Computed properties of CsLaSnF6 (P321)

CsLaSnF6 was derived from CsLaPbF6 (P3; itself a constructed crystal) by rearranging the Cs and Pb atoms into a pattern of space group P3, then replacing Pb by Sn.

How was it computed?
We optimised the atoms and lattice with plane-wave r2SCAN in VASP, keeping the symmetry. We then ran the hybrid HSE06 (VASP) on the result. For comparison we relaxed it with PBEsol (VASP).

Computing times, on virtual CPUs of a shared Intel Xeon server
Method | k-points | One run
r2SCAN (VASP) | 4×4×3 | 4.8 min on 8 CPUs
PBEsol (VASP) | 4×4×3 | 3.7 min on 4 CPUs
rSCAN (VASP) | 4×4×3 | 19 min on 2 CPUs
B3LYP (VASP) | 2×2×2 | 3.6 min on 12 CPUs
HSE06 (VASP) | 2×2×2 | 3.8 min on 12 CPUs
One run is the wall time to compute the 18-atom cell from scratch, at fixed geometry with those k-points, plus any analysis of its bands, orbitals and charges, which differs between methods.

A review of the runs doubts the band gap from B3LYP (VASP), as the k-points may have missed a band edge, or a crossing of bands.

What does the calculation predict?
Method | Band gap (eV) | Formation energy (eV/atom) | Volume per atom (Å³)
r2SCAN | 4.79 | −3.467 | 17.49
HSE06 | 5.62 | n/a | n/a
PBEsol | 4.36 | −3.221 | 17.06

In r2SCAN the gap is indirect; the valence edge is mainly Sn s and F p; the conduction edge is mainly La f and Sn p. PBEsol in the program GPAW has no result, as it didn't converge within the allowed steps. TASK in the program GPAW has no result, as it didn't converge within the allowed steps.

What is known of its stability?
At 0 K, the machine-learned potential PET-MAD-S 1.6 finds no imaginary vibration in a supercell of 72 atoms.

Where are the atoms?
The crystal is trigonal (P321). Its primitive cell in extended XYZ format, in Å:
18
Lattice="6.885 0 0 -3.4425 5.9626 0 0 0 7.6704" pbc="T T T"
F -0.797 5.481 1.858
F 1.702 0.063 5.521
F 1.702 3.912 1.858
F 2.646 4.457 5.521
F -0.906 2.532 1.858
F 5.979 1.443 5.521
F 4.236 3.362 3.689
F 4.19 3.282 7.525
F 4.236 0.613 3.689
F 4.19 0.693 7.525
F 1.855 1.988 3.689
F 1.948 1.988 7.525
Cs 0 0 0.423
Cs 0 3.975 6.956
Sn 0 0 4.222
Sn 0 3.975 3.157
La 3.442 1.988 1.775
La 3.442 1.988 5.604